Relaxed structures from a DFT study of Si on W's site in free-standing monolayer WSi2N4

They can include metastable forms and reference structures, such as a clean host or a free molecule. Learned potentials proposed many of the starting structures, and made any amorphous part.

A slab (N144Si73W35, charge +2, net moment 2 μB), relaxed in r2SCAN+rVV10:
252
Lattice="17.354 0 0 -8.677 15.029 0 0 0 23" pbc="T T F"
N 4.336 0.836 8.035
N 7.23 0.835 8.031
N 10.124 0.835 8.031
N 13.017 0.836 8.036
N 2.892 3.338 8.035
N 5.785 3.34 8.03
N 8.677 3.34 8.032
N 11.569 3.34 8.03
N 14.461 3.337 8.036
N -1.445 5.839 8.033
N 1.445 5.839 8.033
N 4.338 5.844 8.031
N 7.23 5.845 8.032
N 10.123 5.845 8.032
N 13.016 5.844 8.031
N -2.893 8.349 8.032
N 0 8.348 8.033
N 2.892 8.349 8.032
N 5.785 8.35 8.031
N 8.677 8.349 8.03
N 11.569 8.35 8.031
N -4.343 10.857 8.032
N -1.448 10.855 8.033
N 1.447 10.855 8.033
N 4.342 10.857 8.033
N 7.232 10.855 8.036
N 10.121 10.855 8.035
N -2.897 13.361 8.032
N 0 13.359 8.032
N 2.897 13.36 8.033
N 1.442 0.833 8.053
N 15.911 0.832 8.054
N 0 3.32 8.071
N -5.801 13.368 8.069
N 5.801 13.368 8.07
N 8.677 13.363 8.052
Si 2.889 1.668 8.508
Si 5.786 1.672 8.509
Si 8.677 1.67 8.51
Si 11.568 1.671 8.509
Si 14.464 1.668 8.508
Si -1.448 4.171 8.512
Si 1.447 4.171 8.512
Si 4.34 4.175 8.509
Si 7.231 4.175 8.51
Si 10.122 4.175 8.511
Si 13.013 4.175 8.51
Si -2.893 6.678 8.51
Si 0 6.678 8.511
Si 2.892 6.679 8.51
Si 5.785 6.679 8.51
Si 8.677 6.679 8.511
Si 11.569 6.679 8.51
Si -4.34 9.184 8.51
Si -1.447 9.184 8.511
Si 1.446 9.184 8.511
Si 4.339 9.184 8.51
Si 7.231 9.182 8.509
Si 10.122 9.182 8.509
Si -5.788 11.689 8.511
Si -2.894 11.69 8.511
Si 0 11.689 8.511
Si 2.893 11.69 8.511
Si 5.788 11.689 8.512
Si 8.677 11.692 8.508
Si -4.341 14.196 8.511
Si -1.447 14.194 8.509
Si 1.446 14.194 8.51
Si 4.34 14.197 8.512
Si 0 1.652 8.565
Si -7.246 14.202 8.563
Si 7.245 14.202 8.563
N 0 1.584 10.318
N 2.889 1.669 10.257
N 5.787 1.671 10.251
N 8.677 1.67 10.251
N 11.567 1.671 10.251
N 14.465 1.669 10.257
N -1.448 4.174 10.255
N 1.448 4.174 10.255
N 4.34 4.176 10.251
N 7.231 4.175 10.252
N 10.123 4.175 10.252
N 13.013 4.176 10.251
N -2.892 6.679 10.252
N 0 6.679 10.253
N 2.892 6.679 10.252
N 5.785 6.679 10.251
N 8.677 6.68 10.252
N 11.569 6.679 10.251
N -4.339 9.184 10.251
N -1.447 9.184 10.252
N 1.446 9.184 10.252
N 4.338 9.184 10.251
N 7.231 9.182 10.251
N 10.123 9.182 10.251
N -5.786 11.688 10.255
N -2.893 11.689 10.252
N 0 11.69 10.252
N 2.892 11.689 10.252
N 5.786 11.687 10.255
N 8.677 11.692 10.257
N -7.303 14.235 10.316
N -4.338 14.196 10.255
N -1.446 14.194 10.251
N 1.446 14.194 10.251
N 4.338 14.196 10.255
N 7.303 14.235 10.317
Si -0.001 -0.001 11.5
W 5.79 0.005 11.5
W 8.677 -0.001 11.5
W 11.563 0.005 11.5
W -1.45 2.525 11.5
W 1.449 2.525 11.5
W 4.338 2.504 11.5
W 7.233 2.505 11.5
W 10.12 2.505 11.5
W 13.016 2.504 11.5
W 0 5.009 11.5
W 2.899 5.012 11.5
W 5.786 5.012 11.5
W 8.677 5.01 11.5
W 11.568 5.012 11.5
W 14.454 5.012 11.5
W -4.338 7.515 11.5
W -1.446 7.515 11.5
W 1.445 7.515 11.5
W 4.337 7.515 11.5
W 7.229 7.512 11.5
W 10.124 7.512 11.5
W -2.891 10.019 11.5
W 0 10.019 11.5
W 2.891 10.019 11.5
W 5.786 10.012 11.5
W 8.677 10.02 11.5
W 11.567 10.012 11.5
W -7.215 12.511 11.5
W -4.339 12.525 11.499
W -1.446 12.523 11.5
W 1.445 12.523 11.5
W 4.339 12.524 11.5
W 7.214 12.511 11.5
W -5.765 15.022 11.5
W 5.765 15.021 11.5
N 0 1.586 12.684
N 2.889 1.668 12.743
N 5.787 1.671 12.749
N 8.677 1.67 12.749
N 11.567 1.671 12.749
N 14.464 1.668 12.743
N -1.448 4.174 12.745
N 1.448 4.174 12.745
N 4.34 4.176 12.749
N 7.231 4.175 12.748
N 10.123 4.175 12.748
N 13.013 4.176 12.749
N -2.892 6.68 12.749
N 0 6.679 12.748
N 2.892 6.68 12.749
N 5.785 6.679 12.749
N 8.677 6.68 12.748
N 11.569 6.679 12.749
N -4.339 9.185 12.748
N -1.447 9.184 12.747
N 1.446 9.184 12.747
N 4.338 9.185 12.748
N 7.231 9.182 12.748
N 10.123 9.182 12.749
N -5.786 11.688 12.744
N -2.893 11.689 12.747
N 0 11.69 12.747
N 2.892 11.689 12.747
N 5.786 11.688 12.744
N 8.677 11.693 12.742
N -7.305 14.237 12.682
N -4.338 14.196 12.745
N -1.446 14.194 12.748
N 1.446 14.194 12.748
N 4.337 14.196 12.745
N 7.303 14.236 12.682
Si 0 1.653 14.437
Si -7.246 14.203 14.435
Si 7.245 14.203 14.436
Si 2.889 1.668 14.492
Si 5.786 1.672 14.491
Si 8.677 1.67 14.49
Si 11.568 1.672 14.491
Si 14.464 1.668 14.492
Si -1.448 4.171 14.489
Si 1.447 4.172 14.489
Si 4.34 4.175 14.491
Si 7.231 4.175 14.49
Si 10.122 4.175 14.49
Si 13.013 4.175 14.491
Si -2.893 6.679 14.49
Si 0 6.678 14.489
Si 2.892 6.679 14.49
Si 5.785 6.679 14.49
Si 8.677 6.679 14.489
Si 11.569 6.679 14.49
Si -4.34 9.185 14.49
Si -1.447 9.184 14.489
Si 1.446 9.184 14.489
Si 4.339 9.185 14.49
Si 7.231 9.182 14.49
Si 10.122 9.183 14.49
Si -5.788 11.69 14.488
Si -2.894 11.69 14.489
Si 0 11.689 14.489
Si 2.893 11.69 14.489
Si 5.788 11.69 14.488
Si 8.677 11.693 14.491
Si -4.341 14.197 14.488
Si -1.447 14.194 14.49
Si 1.446 14.194 14.49
Si 4.34 14.197 14.488
N 1.442 0.833 14.947
N 15.911 0.833 14.947
N 0 3.321 14.931
N -5.802 13.369 14.929
N 5.801 13.369 14.929
N 8.677 13.364 14.945
N 4.336 0.836 14.964
N 7.23 0.835 14.969
N 10.123 0.835 14.969
N 13.017 0.836 14.964
N 2.892 3.338 14.965
N 5.785 3.34 14.97
N 8.677 3.34 14.968
N 11.569 3.34 14.97
N 14.461 3.337 14.965
N -1.446 5.839 14.968
N 1.445 5.84 14.968
N 4.338 5.844 14.969
N 7.23 5.845 14.968
N 10.123 5.845 14.968
N 13.015 5.844 14.969
N -2.893 8.349 14.968
N 0 8.348 14.967
N 2.892 8.349 14.968
N 8.677 8.349 14.969
N 5.785 8.35 14.968
N 11.569 8.35 14.968
N -4.343 10.858 14.967
N -1.448 10.855 14.967
N 1.447 10.855 14.967
N 4.342 10.858 14.967
N 7.232 10.855 14.964
N 10.121 10.856 14.964
N -2.898 13.361 14.967
N 0 13.359 14.968
N 2.897 13.361 14.967

A slab (N144Si73W35, charge +2), relaxed in r2SCAN+rVV10:
252
Lattice="17.354 0 0 -8.677 15.029 0 0 0 23" pbc="T T F"
N 1.443 0.832 8.047
N 4.335 0.836 8.04
N 7.229 0.835 8.032
N 10.123 0.835 8.029
N 13.017 0.836 8.033
N 2.891 3.336 8.042
N 5.784 3.34 8.028
N 8.676 3.34 8.03
N 11.569 3.34 8.03
N 14.461 3.34 8.03
N -1.445 5.84 8.034
N 1.445 5.841 8.03
N 4.338 5.843 8.031
N 7.23 5.844 8.031
N 10.123 5.845 8.029
N 13.015 5.845 8.03
N -2.892 8.349 8.029
N 0 8.349 8.032
N 2.893 8.35 8.032
N 5.785 8.35 8.029
N 8.677 8.349 8.029
N 11.569 8.349 8.031
N -4.341 10.857 8.032
N -1.446 10.855 8.032
N 1.448 10.855 8.03
N 4.343 10.858 8.032
N 7.234 10.856 8.036
N 10.123 10.854 8.032
N -2.895 13.36 8.029
N 0.001 13.36 8.031
N 2.899 13.362 8.034
N 15.914 0.834 8.059
N 0 3.323 8.069
N -5.799 13.367 8.069
N 5.802 13.369 8.071
N 8.681 13.363 8.054
Si 2.886 1.665 8.513
Si 5.786 1.672 8.509
Si 8.677 1.67 8.509
Si 11.568 1.671 8.508
Si 14.462 1.671 8.505
Si -1.449 4.172 8.515
Si 1.446 4.174 8.508
Si 4.341 4.174 8.508
Si 7.231 4.175 8.509
Si 10.122 4.175 8.509
Si 13.013 4.176 8.509
Si -2.893 6.679 8.508
Si 0 6.679 8.51
Si 2.892 6.679 8.509
Si 5.785 6.68 8.508
Si 8.677 6.679 8.509
Si 11.569 6.679 8.509
Si -4.339 9.184 8.508
Si -1.446 9.184 8.51
Si 1.447 9.185 8.509
Si 4.34 9.186 8.509
Si 7.232 9.182 8.507
Si 10.123 9.181 8.509
Si -5.787 11.688 8.511
Si -2.893 11.689 8.51
Si 0.001 11.69 8.509
Si 2.894 11.691 8.509
Si 5.789 11.69 8.515
Si 8.679 11.691 8.507
Si -4.339 14.194 8.506
Si -1.446 14.194 8.509
Si 1.448 14.195 8.509
Si 4.342 14.199 8.518
Si 0.004 1.655 8.563
Si -7.243 14.204 8.567
Si 7.247 14.202 8.556
N 8.678 1.67 10.25
N 11.564 1.667 10.249
N 14.459 1.685 10.249
N -2.894 6.682 10.249
N 5.783 6.681 10.25
N -4.336 9.183 10.249
N 7.227 9.181 10.249
N 0.025 1.595 10.317
N 2.875 1.651 10.266
N 5.783 1.675 10.251
N -1.454 4.169 10.257
N 1.441 4.183 10.253
N 4.342 4.173 10.25
N 7.228 4.172 10.251
N 10.121 4.177 10.25
N 13.015 4.177 10.251
N 0.002 6.681 10.251
N 2.89 6.678 10.252
N 8.679 6.679 10.25
N 11.566 6.677 10.25
N -1.448 9.183 10.251
N 1.446 9.187 10.251
N 4.342 9.185 10.251
N 10.121 9.183 10.251
N -5.79 11.683 10.254
N -2.893 11.691 10.252
N 0.002 11.69 10.251
N 2.89 11.687 10.25
N 5.785 11.693 10.257
N 8.696 11.69 10.254
N -7.296 14.249 10.319
N -4.332 14.19 10.252
N -1.447 14.192 10.251
N 1.447 14.197 10.25
N 4.345 14.198 10.259
N 7.295 14.22 10.312
W 5.79 0.008 11.5
W 8.676 -0.001 11.5
W 11.564 0.005 11.5
W 14.464 0.006 11.5
Si 17.332 0.002 11.5
W 4.328 2.5 11.5
W 7.235 2.503 11.5
W 10.121 2.506 11.5
W 13.012 2.506 11.5
W 15.889 2.505 11.5
W 1.431 2.55 11.5
W -0.006 5.012 11.5
W 2.902 5.009 11.5
W 5.784 5.014 11.5
W 8.675 5.009 11.5
W 11.566 5.011 11.5
W 14.456 5.015 11.5
W -4.339 7.515 11.5
W -1.446 7.515 11.5
W 1.445 7.519 11.5
W 4.337 7.515 11.5
W 7.229 7.512 11.5
W 10.124 7.511 11.5
W -2.891 10.019 11.5
W -0.001 10.019 11.5
W 2.891 10.02 11.5
W 5.789 10.012 11.5
W 8.676 10.021 11.5
W 11.57 10.011 11.5
W -4.341 12.52 11.5
W -1.443 12.522 11.5
W 1.447 12.524 11.5
W 4.336 12.525 11.5
W 7.218 12.525 11.5
W 10.13 12.502 11.5
W -5.749 15 11.5
N 0.025 1.596 12.685
N 2.875 1.651 12.734
N 5.783 1.675 12.749
N -1.454 4.169 12.744
N 1.441 4.183 12.747
N 4.342 4.173 12.75
N 7.228 4.172 12.749
N 13.015 4.177 12.75
N 0.002 6.681 12.749
N 2.891 6.678 12.748
N 8.679 6.679 12.75
N 11.566 6.677 12.75
N -1.448 9.183 12.749
N 1.446 9.187 12.749
N 4.342 9.185 12.749
N 10.121 9.184 12.749
N -5.79 11.683 12.745
N -2.893 11.691 12.748
N 0.002 11.69 12.749
N 2.89 11.687 12.75
N 5.785 11.693 12.742
N 8.696 11.69 12.746
N -7.297 14.25 12.68
N -4.332 14.19 12.748
N -1.447 14.192 12.749
N 1.447 14.197 12.75
N 4.345 14.198 12.741
N 7.296 14.221 12.688
N 8.678 1.67 12.75
N 11.564 1.667 12.751
N 14.459 1.685 12.751
N 10.121 4.177 12.75
N -2.894 6.682 12.751
N 5.783 6.681 12.75
N -4.336 9.183 12.75
N 7.227 9.181 12.75
Si 0.004 1.655 14.438
Si -7.243 14.204 14.433
Si 7.247 14.201 14.443
Si 2.886 1.665 14.487
Si 5.786 1.672 14.491
Si 8.677 1.67 14.491
Si 11.568 1.671 14.492
Si 14.462 1.672 14.495
Si -1.449 4.172 14.486
Si 1.446 4.175 14.492
Si 4.341 4.175 14.492
Si 7.231 4.175 14.491
Si 10.122 4.175 14.491
Si 13.013 4.176 14.491
Si -2.893 6.679 14.492
Si 0 6.679 14.491
Si 2.892 6.679 14.491
Si 5.785 6.68 14.492
Si 8.677 6.679 14.491
Si 11.569 6.679 14.491
Si -4.339 9.184 14.492
Si -1.446 9.184 14.49
Si 1.447 9.185 14.491
Si 4.34 9.186 14.491
Si 7.232 9.182 14.492
Si 10.123 9.181 14.491
Si -5.787 11.688 14.489
Si -2.893 11.689 14.49
Si 0.001 11.69 14.49
Si 2.894 11.691 14.491
Si 5.789 11.69 14.484
Si 8.679 11.691 14.493
Si -4.339 14.194 14.494
Si -1.446 14.194 14.491
Si 1.448 14.195 14.491
Si 4.342 14.199 14.482
N 15.914 0.835 14.942
N 0 3.323 14.932
N -5.8 13.367 14.93
N 5.802 13.369 14.929
N 8.681 13.364 14.945
N 1.444 0.832 14.953
N 4.335 0.836 14.96
N 7.229 0.835 14.968
N 10.123 0.835 14.971
N 13.017 0.836 14.967
N 2.891 3.336 14.958
N 5.784 3.34 14.972
N 8.676 3.34 14.97
N 11.568 3.34 14.97
N 14.461 3.34 14.97
N -1.445 5.84 14.966
N 1.445 5.842 14.971
N 4.338 5.843 14.969
N 7.23 5.844 14.969
N 10.123 5.845 14.971
N 13.015 5.845 14.97
N -2.892 8.35 14.971
N 0 8.349 14.969
N 2.893 8.35 14.968
N 5.785 8.35 14.971
N 8.677 8.349 14.971
N 11.569 8.35 14.969
N -4.341 10.857 14.968
N -1.447 10.855 14.967
N 1.448 10.855 14.97
N 4.344 10.858 14.967
N 7.234 10.856 14.963
N 10.123 10.854 14.968
N -2.895 13.36 14.97
N 0.001 13.36 14.969
N 2.899 13.362 14.966

A slab (N144Si73W35), relaxed in r2SCAN+rVV10:
252
Lattice="17.354 0 0 -8.677 15.029 0 0 0 23" pbc="T T F"
N 1.443 0.833 8.046
N 4.338 0.836 8.024
N 7.231 0.835 8.022
N 10.124 0.835 8.022
N 13.016 0.835 8.025
N 15.911 0.833 8.046
N 2.893 3.339 8.024
N 5.785 3.34 8.022
N 8.677 3.34 8.023
N 11.569 3.34 8.022
N 14.462 3.339 8.025
N -1.445 5.84 8.024
N 1.445 5.84 8.024
N 4.339 5.845 8.022
N 7.231 5.845 8.023
N 10.123 5.845 8.023
N 13.016 5.845 8.022
N -2.892 8.35 8.022
N 0 8.349 8.023
N 2.893 8.35 8.022
N 8.677 8.35 8.022
N 11.569 8.35 8.022
N 5.785 8.35 8.022
N -4.342 10.858 8.024
N -1.447 10.855 8.023
N 1.447 10.855 8.023
N 4.342 10.858 8.024
N 7.231 10.855 8.025
N 10.122 10.855 8.025
N -2.897 13.361 8.024
N 0 13.359 8.022
N 2.897 13.361 8.024
N 8.677 13.363 8.046
N 0 3.323 8.059
N -5.799 13.368 8.059
N 5.8 13.368 8.059
Si 2.889 1.668 8.516
Si 5.784 1.67 8.515
Si 8.677 1.67 8.515
Si 11.57 1.67 8.515
Si 14.465 1.668 8.517
Si -1.446 4.17 8.522
Si 1.447 4.17 8.522
Si 4.339 4.175 8.515
Si 7.231 4.175 8.516
Si 10.124 4.175 8.516
Si 13.016 4.174 8.515
Si -2.892 6.678 8.515
Si 0 6.677 8.516
Si 2.892 6.678 8.515
Si 5.784 6.68 8.515
Si 8.677 6.68 8.516
Si 11.57 6.68 8.515
Si -4.339 9.186 8.515
Si -1.446 9.184 8.515
Si 1.446 9.184 8.515
Si 4.339 9.186 8.515
Si 7.231 9.185 8.515
Si 10.123 9.185 8.515
Si -5.789 11.692 8.522
Si -2.894 11.691 8.516
Si 0 11.69 8.515
Si 2.894 11.691 8.516
Si 5.789 11.692 8.522
Si 8.677 11.694 8.516
Si -4.343 14.197 8.522
Si -1.447 14.194 8.515
Si 1.448 14.194 8.515
Si 4.343 14.197 8.522
Si 0 1.654 8.576
Si -7.244 14.202 8.576
Si 7.244 14.202 8.576
N 5.788 1.67 10.249
N 8.677 1.67 10.25
N 11.567 1.67 10.25
N 4.34 4.177 10.249
N 7.231 4.175 10.25
N 10.123 4.175 10.25
N 13.015 4.177 10.25
N -2.892 6.68 10.249
N 2.892 6.681 10.249
N 5.785 6.68 10.25
N 8.677 6.68 10.25
N 11.57 6.68 10.25
N -4.338 9.185 10.249
N -1.446 9.185 10.25
N 1.446 9.185 10.25
N 4.338 9.185 10.249
N 7.23 9.183 10.249
N 10.124 9.183 10.25
N -2.89 11.688 10.25
N 0 11.689 10.25
N 2.89 11.688 10.25
N -1.446 14.193 10.249
N 1.446 14.193 10.249
N 0 1.591 10.315
N 2.896 1.672 10.251
N 14.459 1.671 10.251
N -1.447 4.175 10.256
N 1.447 4.175 10.256
N 0 6.682 10.25
N -5.785 11.689 10.256
N 5.785 11.689 10.256
N 8.677 11.687 10.251
N -7.299 14.234 10.315
N -4.338 14.195 10.256
N 4.338 14.195 10.256
N 7.298 14.233 10.315
Si 0 0 11.499
W 2.896 0.005 11.5
W 5.787 0.002 11.5
W 8.677 -0.001 11.5
W 11.567 0.002 11.5
W 14.458 0.003 11.5
W 1.452 2.506 11.5
W 4.34 2.506 11.5
W 7.233 2.505 11.5
W 10.122 2.505 11.5
W 13.015 2.505 11.5
W 15.903 2.506 11.5
W -2.895 5.011 11.5
W 0 5.011 11.5
W 2.895 5.011 11.5
W 5.785 5.011 11.5
W 8.677 5.01 11.5
W 11.569 5.011 11.5
W -4.337 7.515 11.5
W -1.445 7.515 11.5
W 1.446 7.515 11.5
W 4.338 7.515 11.5
W 7.23 7.514 11.5
W 10.124 7.514 11.5
W -2.891 10.02 11.5
W 0 10.019 11.5
W 2.891 10.02 11.5
W 5.785 10.017 11.5
W 8.677 10.02 11.5
W 11.569 10.017 11.5
W -4.338 12.524 11.5
W -1.446 12.523 11.5
W 1.446 12.523 11.5
W 4.337 12.524 11.5
W 7.231 12.52 11.5
W 10.122 12.52 11.5
N 0 1.592 12.685
N 2.896 1.672 12.749
N 14.46 1.671 12.749
N -1.447 4.175 12.744
N 1.447 4.175 12.744
N 0 6.682 12.75
N -5.785 11.689 12.744
N -2.89 11.688 12.75
N 5.785 11.689 12.744
N 8.677 11.687 12.749
N -7.299 14.233 12.685
N -4.338 14.195 12.744
N 4.338 14.195 12.744
N 7.297 14.233 12.685
N 5.788 1.67 12.75
N 8.677 1.67 12.75
N 11.567 1.67 12.751
N 4.34 4.177 12.75
N 7.231 4.175 12.75
N 10.123 4.175 12.75
N 13.015 4.177 12.751
N -2.892 6.68 12.751
N 2.892 6.681 12.751
N 5.785 6.68 12.75
N 8.677 6.68 12.75
N 11.57 6.68 12.75
N -4.338 9.185 12.751
N -1.446 9.185 12.75
N 1.446 9.185 12.75
N 4.338 9.185 12.751
N 7.23 9.183 12.751
N 10.124 9.183 12.75
N 0 11.689 12.75
N 2.89 11.688 12.75
N -1.446 14.193 12.751
N 1.446 14.193 12.751
Si 0 1.654 14.423
Si -7.244 14.202 14.424
Si 7.244 14.202 14.424
Si 2.889 1.668 14.484
Si 5.784 1.67 14.485
Si 8.677 1.67 14.485
Si 11.57 1.67 14.485
Si 14.465 1.668 14.484
Si -1.446 4.17 14.478
Si 1.447 4.17 14.478
Si 4.339 4.175 14.485
Si 7.231 4.175 14.484
Si 10.124 4.175 14.485
Si 13.016 4.174 14.485
Si -2.891 6.678 14.485
Si 0 6.677 14.484
Si 2.892 6.679 14.485
Si 5.784 6.68 14.485
Si 8.677 6.68 14.484
Si 11.57 6.68 14.485
Si -4.339 9.186 14.485
Si -1.446 9.184 14.485
Si 1.446 9.184 14.485
Si 4.339 9.186 14.485
Si 7.231 9.185 14.485
Si 10.123 9.185 14.485
Si -5.789 11.692 14.478
Si -2.894 11.691 14.484
Si 0 11.69 14.485
Si 2.894 11.691 14.484
Si 5.789 11.692 14.478
Si 8.677 11.694 14.483
Si -4.343 14.197 14.478
Si -1.447 14.194 14.485
Si 1.448 14.194 14.485
Si 4.343 14.197 14.478
N 0 3.323 14.941
N -5.799 13.368 14.941
N 5.8 13.368 14.941
N 1.443 0.833 14.953
N 4.338 0.836 14.976
N 7.231 0.835 14.978
N 10.124 0.835 14.978
N 13.016 0.835 14.975
N 15.912 0.833 14.954
N 2.893 3.339 14.976
N 5.785 3.34 14.978
N 8.677 3.34 14.977
N 11.569 3.34 14.978
N 14.462 3.339 14.975
N -1.445 5.84 14.976
N 1.445 5.84 14.976
N 4.339 5.845 14.978
N 7.231 5.845 14.977
N 10.123 5.845 14.977
N 13.016 5.845 14.978
N -2.892 8.35 14.978
N 0 8.349 14.977
N 2.893 8.35 14.978
N 8.677 8.35 14.978
N 11.569 8.35 14.978
N 5.785 8.35 14.978
N -4.342 10.858 14.976
N -1.447 10.855 14.977
N 1.447 10.855 14.977
N 4.342 10.858 14.976
N 7.232 10.855 14.975
N 10.122 10.855 14.975
N -2.897 13.361 14.976
N 0 13.359 14.978
N 2.897 13.361 14.976
N 8.677 13.363 14.954

A slab (N144Si73W35, net moment 2 μB), relaxed in r2SCAN+rVV10:
252
Lattice="17.354 0 0 -8.677 15.029 0 0 0 23" pbc="T T F"
N 4.34 0.836 8.019
N 7.231 0.834 8.02
N 10.123 0.834 8.022
N 13.015 0.835 8.025
N 15.908 0.83 8.044
N 2.894 3.341 8.019
N 5.785 3.34 8.022
N 8.677 3.34 8.022
N 11.569 3.34 8.022
N 14.462 3.337 8.027
N -1.445 5.839 8.022
N 1.444 5.839 8.022
N 4.338 5.845 8.02
N 7.231 5.845 8.022
N 10.123 5.845 8.023
N 13.016 5.844 8.022
N -2.893 8.349 8.022
N -0.001 8.348 8.023
N 2.891 8.349 8.021
N 5.784 8.35 8.022
N 8.677 8.349 8.022
N 11.569 8.35 8.022
N -4.343 10.858 8.022
N -1.448 10.854 8.022
N 1.445 10.854 8.022
N 4.339 10.856 8.021
N 7.231 10.854 8.025
N 10.121 10.856 8.027
N -2.898 13.36 8.022
N -0.001 13.358 8.021
N 2.894 13.359 8.021
N 8.673 13.362 8.044
N 1.443 0.833 8.051
N 0 3.319 8.061
N -5.803 13.37 8.061
N 5.797 13.367 8.055
Si 2.893 1.671 8.512
Si 5.785 1.67 8.515
Si 8.676 1.669 8.515
Si 11.569 1.67 8.515
Si 14.465 1.666 8.517
Si -1.445 4.169 8.518
Si 1.448 4.168 8.522
Si 4.338 4.175 8.515
Si 7.231 4.175 8.515
Si 10.123 4.175 8.515
Si 13.015 4.174 8.515
Si -2.892 6.678 8.514
Si 0 6.676 8.516
Si 2.891 6.677 8.513
Si 5.784 6.679 8.515
Si 8.677 6.679 8.515
Si 11.57 6.68 8.515
Si -4.34 9.186 8.514
Si -1.447 9.184 8.515
Si 1.445 9.183 8.515
Si 4.338 9.184 8.514
Si 7.23 9.184 8.515
Si 10.122 9.185 8.515
Si -5.789 11.693 8.518
Si -2.895 11.691 8.515
Si -0.002 11.689 8.515
Si 2.892 11.689 8.515
Si 5.786 11.691 8.516
Si 8.675 11.694 8.517
Si -4.343 14.199 8.522
Si -1.449 14.194 8.513
Si 1.446 14.194 8.514
Si 4.34 14.195 8.516
Si -0.002 1.651 8.576
Si -7.249 14.202 8.576
Si 7.242 14.2 8.58
N 2.912 1.682 10.243
N 5.791 1.669 10.249
N 8.678 1.67 10.249
N 11.567 1.671 10.249
N 4.341 4.181 10.249
N 7.233 4.176 10.249
N 10.124 4.175 10.25
N 13.014 4.176 10.249
N -2.892 6.68 10.249
N 0 6.679 10.25
N 2.892 6.68 10.248
N 5.785 6.68 10.249
N 8.677 6.68 10.25
N 11.57 6.68 10.249
N -4.338 9.185 10.249
N -1.446 9.184 10.249
N 1.445 9.184 10.249
N 4.336 9.184 10.248
N 7.23 9.182 10.249
N 10.123 9.182 10.249
N -2.893 11.69 10.25
N -0.001 11.689 10.249
N 2.89 11.688 10.25
N 5.781 11.685 10.25
N -1.446 14.194 10.248
N 1.444 14.192 10.248
N 4.333 14.194 10.25
N -0.016 1.577 10.315
N 14.46 1.665 10.256
N -1.445 4.177 10.252
N 1.451 4.17 10.252
N -5.782 11.689 10.252
N 8.672 11.69 10.256
N -7.319 14.226 10.315
N -4.34 14.2 10.252
N 7.299 14.234 10.318
Si 0.067 0.039 11.5
W 2.894 0.029 11.5
W 5.786 0 11.5
W 8.676 -0.001 11.5
W 11.565 0.001 11.5
W -1.446 2.522 11.5
W 1.472 2.492 11.5
W 4.348 2.511 11.5
W 7.234 2.506 11.5
W 10.122 2.505 11.5
W 13.014 2.506 11.5
W 0.004 5.007 11.5
W 2.892 5.011 11.5
W 5.787 5.012 11.5
W 8.678 5.01 11.5
W 11.569 5.011 11.5
W 14.459 5.01 11.5
W -4.338 7.515 11.5
W -1.446 7.515 11.5
W 1.446 7.513 11.5
W 4.337 7.514 11.5
W 7.23 7.513 11.5
W 10.124 7.514 11.5
W -2.892 10.02 11.5
W -0.001 10.019 11.5
W 2.89 10.018 11.5
W 5.783 10.015 11.5
W 8.677 10.017 11.5
W 11.569 10.017 11.5
W -7.216 12.516 11.5
W -4.339 12.529 11.5
W -1.447 12.525 11.5
W 1.444 12.523 11.5
W 4.336 12.523 11.5
W 7.216 12.511 11.5
W 5.766 15.023 11.5
N -0.016 1.577 12.685
N 14.46 1.665 12.744
N -1.445 4.177 12.748
N 1.451 4.17 12.748
N 0 6.679 12.75
N -5.782 11.689 12.748
N -2.893 11.69 12.75
N 5.781 11.685 12.749
N 8.672 11.69 12.744
N -7.319 14.227 12.685
N -4.34 14.2 12.748
N 4.333 14.194 12.75
N 7.299 14.234 12.681
N 2.912 1.682 12.757
N 5.791 1.669 12.751
N 8.678 1.67 12.751
N 11.567 1.671 12.751
N 4.341 4.181 12.751
N 7.233 4.176 12.751
N 10.124 4.175 12.75
N 13.014 4.176 12.751
N -2.892 6.68 12.751
N 2.892 6.68 12.752
N 5.785 6.68 12.751
N 8.677 6.68 12.75
N 11.57 6.68 12.751
N -4.338 9.185 12.751
N -1.446 9.184 12.75
N 1.445 9.184 12.75
N 4.336 9.184 12.751
N 7.23 9.182 12.75
N 10.123 9.182 12.751
N -0.001 11.689 12.75
N 2.89 11.688 12.75
N -1.446 14.194 12.752
N 1.444 14.192 12.751
Si -0.002 1.651 14.424
Si -7.248 14.202 14.423
Si 7.242 14.201 14.42
Si 2.893 1.671 14.488
Si 5.785 1.67 14.485
Si 8.677 1.669 14.485
Si 11.569 1.67 14.485
Si 14.465 1.666 14.483
Si -1.445 4.169 14.482
Si 1.448 4.168 14.478
Si 4.338 4.175 14.485
Si 7.231 4.175 14.485
Si 10.123 4.175 14.485
Si 13.015 4.174 14.485
Si -2.892 6.678 14.486
Si 0 6.676 14.484
Si 2.891 6.677 14.487
Si 5.784 6.68 14.485
Si 8.677 6.679 14.485
Si 11.57 6.68 14.485
Si -4.34 9.186 14.485
Si -1.447 9.184 14.485
Si 1.445 9.183 14.485
Si 4.338 9.184 14.486
Si 7.23 9.184 14.485
Si 10.122 9.185 14.485
Si -5.789 11.693 14.482
Si -2.895 11.691 14.484
Si -0.002 11.689 14.485
Si 2.892 11.689 14.485
Si 5.786 11.691 14.484
Si 8.675 11.695 14.483
Si -4.343 14.199 14.478
Si -1.449 14.194 14.486
Si 1.446 14.194 14.486
Si 4.34 14.195 14.484
N 1.443 0.834 14.949
N 0 3.319 14.94
N -5.803 13.37 14.939
N 5.798 13.367 14.945
N 4.34 0.836 14.981
N 7.232 0.835 14.98
N 10.123 0.834 14.978
N 13.015 0.835 14.974
N 15.908 0.831 14.956
N 2.894 3.341 14.981
N 5.785 3.34 14.978
N 8.677 3.34 14.978
N 11.569 3.34 14.978
N 14.461 3.337 14.973
N -1.445 5.839 14.978
N 1.444 5.84 14.978
N 4.338 5.846 14.98
N 7.231 5.845 14.978
N 10.123 5.845 14.977
N 13.016 5.844 14.978
N -2.893 8.349 14.977
N -0.001 8.348 14.977
N 2.891 8.349 14.979
N 8.677 8.35 14.978
N 5.784 8.35 14.978
N 11.569 8.35 14.978
N -4.343 10.858 14.978
N -1.448 10.854 14.977
N 1.446 10.854 14.977
N 4.34 10.856 14.978
N 7.231 10.855 14.974
N 10.121 10.856 14.973
N -2.898 13.36 14.978
N -0.001 13.358 14.979
N 2.894 13.359 14.978
N 8.674 13.363 14.955
